Relaxed structures: R-3m PtCoO2(01-12) on Fd-3m ZnGa2O4(110)

3 cells of PtCoO2(01-12) on 1 of ZnGa2O4(110), with [01-1-1] along [1-10]; the film is strained by −1.5% and −4.4% in the plane and +3.0% along its normal. The learned potential PET-MAD placed the film on the substrate, for up to three pairs of terminations. DFT then relaxed up to 6 Å on each side of the interface, with the rest of the substrate held and the rest of the film rigid, and the same atoms of each slab alone.

The interface (15 Co, 28 Ga, 86 O, 15 Pt and 14 Zn atoms), relaxed in r2SCAN+rVV10:
158
Lattice="5.8848 0 0 0 8.3223 0 0 0 46.08" pbc="T T F"
O 2.953 4.869 6.752
O 2.944 1.288 7.132
Ga 2.947 3.179 7.175
Zn 2.944 6.181 8.146
Ga 1.605 0.915 8.534
Ga 4.281 0.913 8.536
O 1.551 2.928 8.501
O 4.336 2.924 8.506
O 1.428 7.407 8.456
O 4.459 7.407 8.456
Zn 0 3.943 8.759
O 0.002 0.962 9.64
Ga 0.002 7.223 9.713
O 2.943 1.165 9.905
Ga 2.942 3.124 9.987
O 2.942 5.07 10.017
O 0.001 5.299 10.029
Zn 0 2.032 11.351
O 1.576 3.222 11.388
O 4.307 3.221 11.388
Ga 1.485 5.237 11.369
Ga 4.399 5.237 11.368
O 1.31 7.183 11.353
O 4.574 7.184 11.354
Zn 2.942 8.228 11.427
O 2.942 5.106 12.698
O 0 5.296 12.698
Ga 2.942 3.121 12.832
Ga 0 7.282 12.832
O 0 0.945 12.966
O 2.942 1.135 12.966
Ga 1.471 1.04 14.303
Ga 4.414 1.04 14.303
O 1.605 3.026 14.303
O 4.279 3.026 14.303
Zn 0 4.161 14.303
Zn 2.942 6.242 14.303
O 1.337 7.377 14.303
O 4.548 7.377 14.303
O 0 0.945 15.64
O 2.942 1.135 15.64
Ga 2.942 3.121 15.775
Ga 0 7.282 15.775
O 2.942 5.106 15.909
O 0 5.296 15.909
Zn 2.942 0 17.246
Zn 0 2.081 17.246
O 1.605 3.216 17.246
O 4.279 3.216 17.246
Ga 1.471 5.202 17.246
Ga 4.414 5.202 17.246
O 1.337 7.187 17.246
O 4.548 7.187 17.246
O 2.942 5.106 18.583
O 0 5.296 18.583
Ga 2.942 3.121 18.717
Ga 0 7.282 18.717
O 0 0.945 18.851
O 2.942 1.135 18.851
Ga 1.471 1.04 20.188
Ga 4.414 1.04 20.188
O 1.605 3.026 20.188
O 4.279 3.026 20.188
Zn 0 4.161 20.188
Zn 2.942 6.242 20.188
O 1.337 7.377 20.188
O 4.548 7.377 20.188
O 0 0.945 21.525
O 2.942 1.135 21.525
Ga 2.942 3.121 21.659
Ga 0 7.282 21.659
O 2.942 5.106 21.794
O 0 5.296 21.794
Zn 2.947 8.211 23.038
Zn 0.005 2.074 23.127
O 1.587 3.231 23.078
O 4.3 3.224 23.078
Ga 1.474 5.213 23.138
Ga 4.427 5.221 23.138
O 1.322 7.158 23.127
O 4.587 7.174 23.159
O 2.931 1.151 24.545
Ga 2.933 3.122 24.468
O 2.968 5.091 24.472
O 0.011 5.262 24.528
O 0.071 0.948 24.774
Ga 0.075 7.189 24.762
Ga 4.344 0.948 25.836
Ga 1.59 0.95 25.917
O 4.351 2.85 25.874
O 1.583 3.081 25.949
O 1.526 7.404 25.983
O 4.592 7.484 26.088
Zn 5.774 4.169 26.196
Zn 3.08 6.274 26.16
Ga 3.007 3.291 27.189
O 2.938 1.262 27.264
O 4.045 4.925 27.312
O 0.062 3.631 28.448
O 0.102 0.856 28.471
O 0.077 6.388 28.489
Co 4.937 2.226 29.124
Co 4.863 5.024 29.051
Co 4.944 7.771 29.084
Pt 1.941 0.829 29.242
Pt 1.88 6.371 29.203
Pt 1.867 3.66 29.254
O 3.795 6.407 29.72
O 3.833 0.843 29.763
O 3.794 3.625 29.768
O 5.438 5.026 30.923
O 5.437 7.795 30.912
O 5.444 2.261 30.964
Co 4.37 0.862 31.545
Co 4.359 3.646 31.547
Co 4.354 6.41 31.523
Pt 1.405 7.81 31.535
Pt 1.405 2.249 31.597
Pt 1.396 5.038 31.614
O 3.28 2.247 32.169
O 3.273 5.033 32.17
O 3.272 7.806 32.151
O 4.914 0.871 33.369
O 4.912 3.647 33.367
O 4.912 6.422 33.357
Pt 0.887 0.873 33.971
Co 3.83 2.26 33.971
Pt 0.887 3.647 33.971
Co 3.83 5.034 33.971
Pt 0.887 6.421 33.971
Co 3.83 7.808 33.971
O 2.747 0.873 34.567
O 2.747 3.647 34.567
O 2.747 6.421 34.567
O 4.389 2.259 35.764
O 4.389 5.033 35.764
O 4.389 7.807 35.764
Pt 0.37 2.258 36.342
Pt 0.37 5.032 36.342
Pt 0.37 7.806 36.342
Co 3.316 0.871 36.384
Co 3.316 3.646 36.384
Co 3.316 6.42 36.384
O 2.233 2.259 36.977
O 2.233 5.033 36.977
O 2.233 7.807 36.977
O 3.873 0.87 38.192
O 3.873 3.644 38.192
O 3.873 6.418 38.192
Pt 5.769 0.872 38.719
Pt 5.769 3.646 38.719
Pt 5.769 6.42 38.719
Co 2.724 2.256 38.774
Co 2.724 5.03 38.774
Co 2.724 7.804 38.774
O 1.707 0.869 39.392
O 1.707 3.643 39.392
O 1.707 6.417 39.392

The strained slab of R-3m PtCoO2(01-12) alone (15 Co, 30 O and 15 Pt atoms), relaxed in r2SCAN+rVV10:
60
Lattice="5.8848 0 0 0 8.3223 0 0 0 24" pbc="T T F"
O 0.16 0.876 6.562
O 0.16 3.651 6.562
O 0.16 6.425 6.562
Pt 1.99 0.877 7.228
Co 5.03 2.263 7.175
Pt 1.99 3.651 7.228
Co 5.03 5.037 7.175
Pt 1.99 6.425 7.228
Co 5.03 7.812 7.175
O 3.888 0.876 7.767
O 3.888 3.65 7.767
O 3.888 6.425 7.767
O 5.506 2.263 8.988
O 5.506 5.037 8.988
O 5.506 7.812 8.988
Co 4.422 0.876 9.574
Pt 1.476 2.263 9.605
Co 4.422 3.65 9.574
Pt 1.476 5.037 9.604
Co 4.422 6.425 9.574
Pt 1.476 7.812 9.604
O 3.339 2.263 10.193
O 3.339 5.037 10.193
O 3.339 7.811 10.193
O 4.976 0.876 11.399
O 4.976 3.65 11.399
O 4.976 6.424 11.399
Pt 0.95 0.876 12.002
Co 3.893 2.263 12.002
Pt 0.95 3.65 12.002
Co 3.893 5.037 12.002
Pt 0.95 6.425 12.002
Co 3.893 7.811 12.002
O 2.81 0.876 12.598
O 2.81 3.65 12.598
O 2.81 6.424 12.598
O 4.453 2.262 13.796
O 4.453 5.036 13.796
O 4.453 7.811 13.796
Co 3.379 0.875 14.416
Pt 0.434 2.261 14.373
Co 3.379 3.649 14.416
Pt 0.434 5.035 14.373
Co 3.379 6.423 14.416
Pt 0.434 7.809 14.373
O 2.296 2.262 15.008
O 2.296 5.036 15.008
O 2.296 7.81 15.008
O 3.936 0.874 16.223
O 3.936 3.648 16.223
O 3.936 6.422 16.223
Pt 5.833 0.875 16.75
Co 2.787 2.259 16.806
Pt 5.833 3.649 16.75
Co 2.787 5.033 16.806
Pt 5.833 6.423 16.75
Co 2.787 7.807 16.806
O 1.77 0.872 17.424
O 1.77 3.646 17.424
O 1.77 6.42 17.424
